Relaxed structures from a DFT study of Ti on Mo's site at the ⟨100⟩ edge dislocation in Mo (Im-3m)

They can include metastable forms and reference structures, such as a clean host or a free molecule. Learned potentials proposed many of the starting structures, and made any amorphous part.

The defect in the dipole's cell (Mo587Ti), relaxed in PBEsol with the first 382 atoms held:
588
Lattice="33.1361 0 0 0.0801 30.9729 2.2131 0 0 8.8525" pbc="T T T"
Mo 2.434 0.115 2.214
Mo 5.752 0.269 2.214
Mo 12.323 0.321 2.215
Mo 9.05 0.395 2.215
Mo 30.522 2.029 2.214
Mo 17.471 2.063 2.214
Mo 0.67 2.172 2.214
Mo 3.99 2.324 2.214
Mo 14.122 2.3 2.215
Mo 7.349 2.524 2.214
Mo 10.694 2.629 2.215
Mo 22.416 4.029 2.215
Mo 25.617 4.036 2.215
Mo 19.206 4.133 2.215
Mo 28.83 4.128 2.214
Mo 15.973 4.303 2.215
Mo 32.056 4.253 2.214
Mo 2.166 4.386 2.214
Mo 5.458 4.538 2.214
Mo 12.685 4.525 2.216
Mo 8.857 4.796 2.215
Mo 24.039 6.228 2.215
Mo 20.884 6.273 2.215
Mo 27.196 6.273 2.215
Mo 17.724 6.394 2.215
Mo 30.359 6.372 2.214
Mo 0.39 6.494 2.215
Mo 3.573 6.622 2.215
Mo 11.289 6.626 2.218
Mo 14.548 6.554 2.215
Mo 6.757 6.777 2.215
Mo 19.416 8.543 2.215
Mo 22.511 8.459 2.215
Mo 25.614 8.457 2.215
Mo 28.721 8.528 2.214
Mo 31.82 8.642 2.214
Mo 16.344 8.687 2.215
Mo 1.76 8.773 2.214
Mo 13.34 8.846 2.216
Mo 4.787 8.926 2.214
Mo 7.712 9.121 2.216
Mo 10.466 9.086 2.216
Mo 21.018 10.728 2.215
Mo 24.078 10.677 2.214
Mo 27.144 10.715 2.214
Mo 30.202 10.817 2.214
Mo 17.98 10.856 2.215
Mo 0.104 10.951 2.214
Mo 14.979 11.032 2.215
Mo 3.113 11.105 2.214
Mo 12.019 11.245 2.215
Mo 6.087 11.284 2.215
Mo 9.059 11.44 2.216
Mo 22.566 12.93 2.214
Mo 25.606 12.921 2.214
Mo 19.54 13.039 2.215
Mo 28.644 13.005 2.214
Mo 31.664 13.139 2.214
Mo 16.539 13.212 2.215
Mo 1.531 13.295 2.214
Mo 13.554 13.409 2.215
Mo 4.524 13.46 2.214
Mo 7.526 13.598 2.215
Mo 10.556 13.59 2.215
Mo 33.128 15.487 2.214
Mo 2.993 15.645 2.214
Mo 15.066 15.583 2.214
Mo 6.005 15.781 2.215
Mo 9.036 15.83 2.215
Mo 12.066 15.757 2.214
Mo 1.456 17.835 2.215
Mo 13.58 17.935 2.214
Mo 4.477 17.969 2.215
Mo 10.555 18.044 2.214
Mo 7.514 18.054 2.215
Mo 2.918 20.157 2.215
Mo 12.102 20.246 2.214
Mo 5.977 20.26 2.215
Mo 9.043 20.297 2.214
Mo 4.4 22.446 2.214
Mo 7.506 22.517 2.214
Mo 10.61 22.515 2.213
Mo 2.761 24.602 2.214
Mo 5.925 24.702 2.214
Mo 9.081 24.747 2.214
Mo 12.236 24.702 2.214
Mo 4.29 26.847 2.214
Mo 7.504 26.938 2.214
Mo 10.705 26.945 2.214
Mo 2.599 28.945 2.214
Mo 5.874 29.08 2.214
Mo 12.366 29.101 2.214
Mo 9.124 29.161 2.214
Mo 0.778 0.038 4.427
Mo 4.091 0.192 4.427
Mo 13.983 0.196 4.428
Mo 7.407 0.346 4.428
Mo 10.68 0.395 4.428
Mo 32.161 2.1 4.427
Mo 2.322 2.247 4.427
Mo 15.801 2.174 4.428
Mo 5.661 2.414 4.427
Mo 12.339 2.514 4.428
Mo 9 2.595 4.428
Mo 24.013 4.018 4.428
Mo 20.811 4.069 4.428
Mo 27.222 4.077 4.428
Mo 17.583 4.215 4.428
Mo 30.44 4.188 4.428
Mo 0.538 4.319 4.428
Mo 14.342 4.405 4.428
Mo 3.791 4.456 4.427
Mo 7.144 4.661 4.428
Mo 10.455 4.899 4.429
Mo 22.459 6.238 4.428
Mo 25.615 6.241 4.428
Mo 19.301 6.326 4.428
Mo 28.774 6.317 4.427
Mo 31.938 6.432 4.428
Mo 16.128 6.475 4.428
Mo 1.97 6.557 4.427
Mo 12.932 6.615 4.43
Mo 5.148 6.69 4.428
Mo 8.415 6.878 4.427
Mo 24.06 8.447 4.428
Mo 20.96 8.493 4.428
Mo 27.167 8.486 4.428
Mo 17.872 8.609 4.428
Mo 30.271 8.582 4.427
Mo 0.225 8.705 4.427
Mo 3.281 8.844 4.428
Mo 14.824 8.769 4.429
Mo 11.86 8.926 4.429
Mo 6.259 9.002 4.428
Mo 9.098 9.301 4.43
Mo 22.546 10.692 4.428
Mo 25.611 10.685 4.427
Mo 19.496 10.786 4.428
Mo 28.675 10.76 4.427
Mo 16.474 10.94 4.428
Mo 31.725 10.88 4.427
Mo 1.613 11.026 4.427
Mo 13.495 11.123 4.428
Mo 4.602 11.191 4.428
Mo 7.555 11.398 4.428
Mo 10.557 11.389 4.429
Mo 24.086 12.912 4.427
Mo 21.05 12.973 4.428
Mo 27.127 12.953 4.427
Mo 18.036 13.118 4.428
Mo 30.156 13.068 4.427
Mo 0.031 13.216 4.427
Mo 15.046 13.31 4.428
Mo 3.028 13.378 4.427
Mo 6.022 13.54 4.428
Mo 12.062 13.508 4.428
Mo 9.043 13.622 4.428
Mo 31.628 15.407 4.428
Mo 16.56 15.487 4.427
Mo 1.492 15.567 4.427
Mo 4.498 15.715 4.428
Mo 13.567 15.676 4.427
Mo 7.518 15.821 4.428
Mo 10.553 15.811 4.428
Mo 33.089 17.759 4.428
Mo 2.965 17.906 4.428
Mo 5.994 18.022 4.428
Mo 12.071 18.002 4.427
Mo 9.035 18.062 4.428
Mo 1.396 20.094 4.428
Mo 4.446 20.214 4.428
Mo 13.624 20.189 4.427
Mo 7.51 20.289 4.427
Mo 10.575 20.283 4.427
Mo 2.85 22.392 4.428
Mo 5.954 22.488 4.427
Mo 9.06 22.527 4.427
Mo 12.161 22.481 4.427
Mo 4.346 24.657 4.427
Mo 7.506 24.734 4.427
Mo 10.661 24.736 4.427
Mo 2.68 26.786 4.427
Mo 5.898 26.898 4.427
Mo 12.31 26.905 4.427
Mo 9.107 26.956 4.427
Mo 0.96 28.874 4.427
Mo 4.24 29.016 4.427
Mo 14.005 29.014 4.428
Mo 7.503 29.132 4.427
Mo 10.745 29.151 4.428
Mo 32.342 30.936 4.427
Mo 2.434 0.115 6.641
Mo 5.753 0.269 6.64
Mo 12.323 0.321 6.641
Mo 9.05 0.395 6.641
Mo 30.522 2.029 6.641
Mo 17.471 2.063 6.641
Mo 0.67 2.172 6.641
Mo 3.99 2.324 6.64
Mo 14.122 2.3 6.641
Mo 7.349 2.524 6.641
Mo 10.694 2.629 6.641
Mo 22.416 4.029 6.641
Mo 25.617 4.036 6.641
Mo 19.206 4.133 6.641
Mo 28.83 4.128 6.641
Mo 15.973 4.303 6.641
Mo 32.056 4.253 6.641
Mo 2.166 4.386 6.641
Mo 5.458 4.538 6.64
Mo 12.685 4.525 6.642
Mo 8.857 4.797 6.641
Mo 24.039 6.228 6.641
Mo 20.884 6.273 6.641
Mo 27.196 6.273 6.641
Mo 17.724 6.394 6.641
Mo 30.359 6.372 6.64
Mo 0.39 6.494 6.641
Mo 3.573 6.622 6.641
Mo 11.289 6.626 6.643
Mo 14.548 6.554 6.642
Mo 6.757 6.777 6.641
Mo 19.416 8.543 6.641
Mo 22.511 8.459 6.641
Mo 25.614 8.457 6.641
Mo 28.721 8.528 6.641
Mo 31.82 8.642 6.64
Mo 16.344 8.687 6.642
Mo 1.76 8.773 6.64
Mo 13.34 8.846 6.643
Mo 4.787 8.926 6.641
Mo 7.712 9.121 6.642
Mo 10.466 9.086 6.643
Mo 21.018 10.728 6.641
Mo 24.078 10.677 6.641
Mo 27.144 10.715 6.64
Mo 30.202 10.817 6.64
Mo 17.98 10.856 6.641
Mo 0.104 10.951 6.64
Mo 14.979 11.032 6.641
Mo 3.113 11.105 6.64
Mo 12.019 11.245 6.641
Mo 6.087 11.284 6.641
Mo 9.059 11.44 6.642
Mo 22.566 12.93 6.641
Mo 25.606 12.921 6.64
Mo 19.54 13.039 6.641
Mo 28.644 13.005 6.64
Mo 31.664 13.139 6.64
Mo 16.539 13.212 6.641
Mo 1.531 13.295 6.64
Mo 13.554 13.409 6.641
Mo 4.524 13.46 6.64
Mo 7.526 13.598 6.641
Mo 10.556 13.59 6.641
Mo 33.128 15.487 6.64
Mo 2.993 15.645 6.641
Mo 15.066 15.583 6.64
Mo 6.005 15.781 6.641
Mo 9.036 15.83 6.641
Mo 12.066 15.757 6.641
Mo 1.456 17.835 6.641
Mo 13.58 17.935 6.64
Mo 4.477 17.969 6.641
Mo 10.555 18.044 6.64
Mo 7.514 18.054 6.641
Mo 2.918 20.157 6.641
Mo 12.102 20.246 6.64
Mo 5.977 20.26 6.641
Mo 9.043 20.297 6.64
Mo 4.4 22.446 6.641
Mo 7.506 22.517 6.64
Mo 10.61 22.515 6.64
Mo 2.761 24.602 6.641
Mo 5.925 24.702 6.64
Mo 9.081 24.747 6.64
Mo 12.236 24.702 6.64
Mo 4.29 26.847 6.64
Mo 7.504 26.938 6.64
Mo 10.705 26.945 6.64
Mo 2.599 28.945 6.64
Mo 5.874 29.08 6.64
Mo 12.366 29.101 6.641
Mo 9.124 29.161 6.64
Mo 0.778 0.038 8.854
Mo 4.091 0.192 8.854
Mo 13.983 0.196 8.854
Mo 7.407 0.346 8.854
Mo 10.68 0.395 8.855
Mo 32.161 2.1 8.854
Mo 2.322 2.247 8.854
Mo 15.801 2.174 8.855
Mo 5.661 2.414 8.854
Mo 12.339 2.514 8.855
Mo 9 2.595 8.855
Mo 24.013 4.018 8.855
Mo 20.811 4.069 8.854
Mo 27.222 4.077 8.854
Mo 17.583 4.215 8.854
Mo 30.44 4.188 8.854
Mo 0.538 4.319 8.854
Mo 14.341 4.405 8.855
Mo 3.791 4.456 8.854
Mo 7.144 4.661 8.855
Mo 10.456 4.897 8.856
Mo 22.459 6.238 8.855
Mo 25.615 6.241 8.855
Mo 19.301 6.326 8.855
Mo 28.774 6.317 8.854
Mo 31.938 6.432 8.855
Mo 16.128 6.475 8.855
Mo 1.97 6.557 8.854
Mo 12.932 6.615 8.857
Mo 5.148 6.69 8.855
Mo 8.415 6.878 8.854
Mo 24.06 8.447 8.855
Mo 20.96 8.493 8.855
Mo 27.167 8.486 8.854
Mo 17.872 8.609 8.855
Mo 30.271 8.582 8.854
Mo 0.225 8.705 8.854
Mo 3.281 8.844 8.854
Mo 14.824 8.769 8.856
Mo 11.86 8.926 8.856
Mo 6.259 9.002 8.855
Mo 9.098 9.301 8.856
Mo 22.546 10.692 8.854
Mo 25.611 10.685 8.854
Mo 19.496 10.786 8.855
Mo 28.675 10.76 8.854
Mo 16.474 10.94 8.855
Mo 31.725 10.88 8.854
Mo 1.613 11.026 8.854
Mo 13.495 11.123 8.855
Mo 4.602 11.192 8.854
Mo 7.555 11.398 8.854
Mo 10.557 11.389 8.855
Mo 24.086 12.912 8.854
Mo 21.05 12.973 8.854
Mo 27.127 12.953 8.854
Mo 18.036 13.118 8.855
Mo 30.156 13.068 8.854
Mo 0.031 13.216 8.854
Mo 15.046 13.31 8.855
Mo 3.028 13.378 8.854
Mo 6.022 13.54 8.855
Mo 12.062 13.508 8.855
Mo 9.043 13.622 8.855
Mo 31.628 15.407 8.854
Mo 16.56 15.487 8.854
Mo 1.492 15.567 8.854
Mo 4.498 15.715 8.855
Mo 13.567 15.676 8.854
Mo 7.518 15.821 8.855
Mo 10.553 15.811 8.854
Mo 33.089 17.759 8.855
Mo 2.965 17.906 8.854
Mo 5.994 18.022 8.855
Mo 12.071 18.002 8.854
Mo 9.035 18.062 8.854
Mo 1.396 20.094 8.855
Mo 4.446 20.214 8.854
Mo 13.624 20.189 8.854
Mo 7.51 20.289 8.854
Mo 10.575 20.283 8.854
Mo 2.85 22.392 8.854
Mo 5.954 22.488 8.854
Mo 9.06 22.527 8.854
Mo 12.161 22.481 8.854
Mo 4.346 24.657 8.854
Mo 7.506 24.734 8.854
Mo 10.661 24.736 8.853
Mo 2.68 26.786 8.854
Mo 5.898 26.898 8.854
Mo 12.31 26.905 8.854
Mo 9.107 26.956 8.854
Mo 0.96 28.874 8.854
Mo 4.24 29.016 8.854
Mo 14.005 29.014 8.854
Mo 7.503 29.132 8.854
Mo 10.745 29.151 8.854
Mo 32.342 30.936 8.854
Mo 15.674 0.063 2.215
Mo 24.002 1.82 2.215
Mo 20.754 1.887 2.214
Mo 27.249 1.888 2.215
Mo 24.085 15.141 2.214
Mo 21.056 15.216 2.215
Mo 27.118 15.189 2.214
Mo 30.129 15.328 2.214
Mo 18.054 15.39 2.213
Mo 22.566 17.383 2.212
Mo 25.597 17.366 2.216
Mo 28.6 17.511 2.214
Mo 19.569 17.565 2.215
Mo 31.591 17.679 2.215
Mo 16.583 17.764 2.213
Mo 24.074 19.525 2.223
Mo 21.112 19.726 2.21
Mo 27.044 19.681 2.218
Mo 18.147 19.94 2.214
Mo 30.012 19.867 2.215
Mo 33.018 20.024 2.215
Mo 15.142 20.119 2.213
Mo 22.693 21.895 2.186
Mo 25.444 21.85 2.234
Mo 19.8 22.118 2.21
Mo 28.344 22.053 2.214
Mo 31.361 22.203 2.215
Mo 1.3 22.334 2.215
Mo 16.784 22.288 2.212
Mo 13.709 22.431 2.213
Mo 26.341 24.207 2.204
Mo 18.582 24.42 2.211
Mo 29.543 24.353 2.21
Mo 32.727 24.482 2.215
Mo 15.402 24.58 2.212
Mo 24.162 26.177 2.194
Mo 27.631 26.419 2.21
Mo 20.474 26.456 2.23
Mo 30.944 26.588 2.213
Mo 1.06 26.722 2.214
Mo 17.168 26.67 2.214
Mo 13.921 26.841 2.214
Mo 22.417 28.4 2.243
Mo 25.746 28.43 2.209
Mo 29.11 28.637 2.215
Mo 19.01 28.682 2.213
Mo 32.443 28.801 2.214
Mo 15.655 28.909 2.214
Mo 24.074 30.595 2.215
Mo 20.79 30.684 2.218
Mo 27.359 30.688 2.209
Mo 17.439 30.913 2.214
Mo 30.678 30.854 2.214
Mo 21.798 24.282 2.279
Mo 22.378 1.835 4.429
Mo 25.623 1.841 4.428
Mo 19.112 1.97 4.426
Mo 28.881 1.954 4.428
Mo 22.567 15.163 4.427
Mo 25.604 15.15 4.427
Mo 19.553 15.299 4.427
Mo 28.624 15.257 4.427
Mo 24.082 17.346 4.427
Mo 27.103 17.428 4.427
Mo 21.062 17.464 4.427
Mo 30.096 17.593 4.428
Mo 18.077 17.663 4.427
Mo 15.086 17.857 4.427
Mo 22.572 19.578 4.426
Mo 25.574 19.573 4.427
Mo 19.632 19.846 4.426
Mo 28.528 19.779 4.428
Mo 16.649 20.035 4.427
Mo 31.511 19.95 4.428
Mo 24.021 21.673 4.425
Mo 21.268 22.018 4.426
Mo 26.862 21.962 4.427
Mo 29.835 22.132 4.428
Mo 18.3 22.2 4.426
Mo 32.892 22.272 4.428
Mo 15.251 22.365 4.427
Mo 24.653 24.111 4.429
Mo 20.17 24.339 4.425
Mo 27.928 24.282 4.427
Mo 31.127 24.42 4.428
Mo 1.174 24.544 4.427
Mo 16.993 24.498 4.427
Mo 13.822 24.649 4.427
Mo 22.593 26.117 4.426
Mo 25.924 26.313 4.428
Mo 29.299 26.509 4.428
Mo 18.798 26.572 4.427
Mo 32.571 26.656 4.427
Mo 15.541 26.759 4.427
Mo 24.099 28.392 4.427
Mo 20.756 28.503 4.427
Mo 27.438 28.545 4.428
Mo 30.784 28.722 4.428
Mo 17.323 28.801 4.427
Mo 22.438 30.613 4.427
Mo 25.714 30.622 4.427
Mo 19.127 30.792 4.427
Mo 29.023 30.773 4.428
Mo 15.673 0.062 6.641
Mo 24.003 1.82 6.641
Mo 20.754 1.887 6.641
Mo 27.249 1.89 6.641
Mo 24.085 15.141 6.64
Mo 21.055 15.216 6.64
Mo 27.118 15.189 6.64
Mo 30.129 15.328 6.641
Mo 18.054 15.39 6.642
Mo 22.566 17.383 6.641
Mo 25.597 17.366 6.638
Mo 28.6 17.511 6.642
Mo 19.569 17.565 6.638
Mo 31.591 17.679 6.641
Mo 16.583 17.764 6.641
Mo 24.074 19.524 6.63
Mo 21.113 19.726 6.644
Mo 27.044 19.681 6.636
Mo 18.147 19.94 6.639
Mo 30.012 19.867 6.641
Mo 33.018 20.024 6.642
Mo 15.142 20.119 6.641
Mo 25.443 21.85 6.619
Mo 19.8 22.118 6.641
Mo 28.344 22.053 6.641
Mo 31.361 22.204 6.641
Mo 1.3 22.334 6.641
Mo 16.784 22.288 6.641
Mo 13.709 22.431 6.64
Mo 21.799 24.283 6.57
Mo 18.582 24.42 6.642
Mo 29.543 24.352 6.645
Mo 32.727 24.483 6.639
Mo 15.402 24.58 6.641
Mo 27.631 26.419 6.645
Mo 20.473 26.455 6.622
Mo 30.944 26.587 6.642
Mo 1.06 26.722 6.64
Mo 17.168 26.67 6.641
Mo 13.921 26.84 6.641
Mo 22.417 28.4 6.611
Mo 25.746 28.431 6.647
Mo 29.11 28.637 6.641
Mo 19.009 28.683 6.64
Mo 32.443 28.801 6.641
Mo 15.655 28.909 6.641
Mo 24.074 30.595 6.64
Mo 20.79 30.684 6.636
Mo 27.359 30.689 6.646
Mo 17.439 30.913 6.64
Mo 30.678 30.854 6.641
Mo 22.693 21.895 6.665
Mo 26.34 24.207 6.653
Mo 24.162 26.178 6.661
Mo 22.378 1.835 8.852
Mo 25.623 1.841 8.853
Mo 19.112 1.97 8.855
Mo 28.881 1.954 8.854
Mo 25.603 15.149 8.853
Mo 22.567 15.162 8.853
Mo 19.554 15.299 8.854
Mo 28.624 15.257 8.853
Mo 24.079 17.346 8.853
Mo 27.104 17.425 8.853
Mo 21.061 17.464 8.853
Mo 30.096 17.594 8.854
Mo 18.075 17.664 8.853
Mo 15.085 17.856 8.853
Mo 22.576 19.588 8.852
Mo 25.579 19.553 8.853
Mo 19.634 19.847 8.852
Mo 28.522 19.786 8.854
Mo 31.51 19.949 8.854
Mo 16.651 20.036 8.853
Mo 24.129 21.615 8.852
Mo 21.297 22.031 8.852
Mo 26.873 21.982 8.853
Mo 29.845 22.124 8.854
Mo 18.311 22.204 8.852
Mo 32.895 22.272 8.854
Mo 15.254 22.367 8.853
Ti 23.663 24.1 8.853
Mo 20.231 24.341 8.852
Mo 27.962 24.285 8.854
Mo 31.137 24.417 8.854
Mo 1.177 24.544 8.853
Mo 17.012 24.503 8.853
Mo 13.826 24.648 8.853
Mo 25.799 26.232 8.854
Mo 22.283 26.308 8.852
Mo 29.301 26.514 8.854
Mo 18.821 26.568 8.853
Mo 32.572 26.655 8.854
Mo 15.548 26.759 8.854
Mo 24.076 28.399 8.854
Mo 20.732 28.533 8.853
Mo 27.402 28.515 8.854
Mo 30.781 28.724 8.854
Mo 17.331 28.797 8.854
Mo 22.441 30.603 8.854
Mo 25.711 30.619 8.854
Mo 19.123 30.798 8.853
Mo 29.017 30.771 8.854
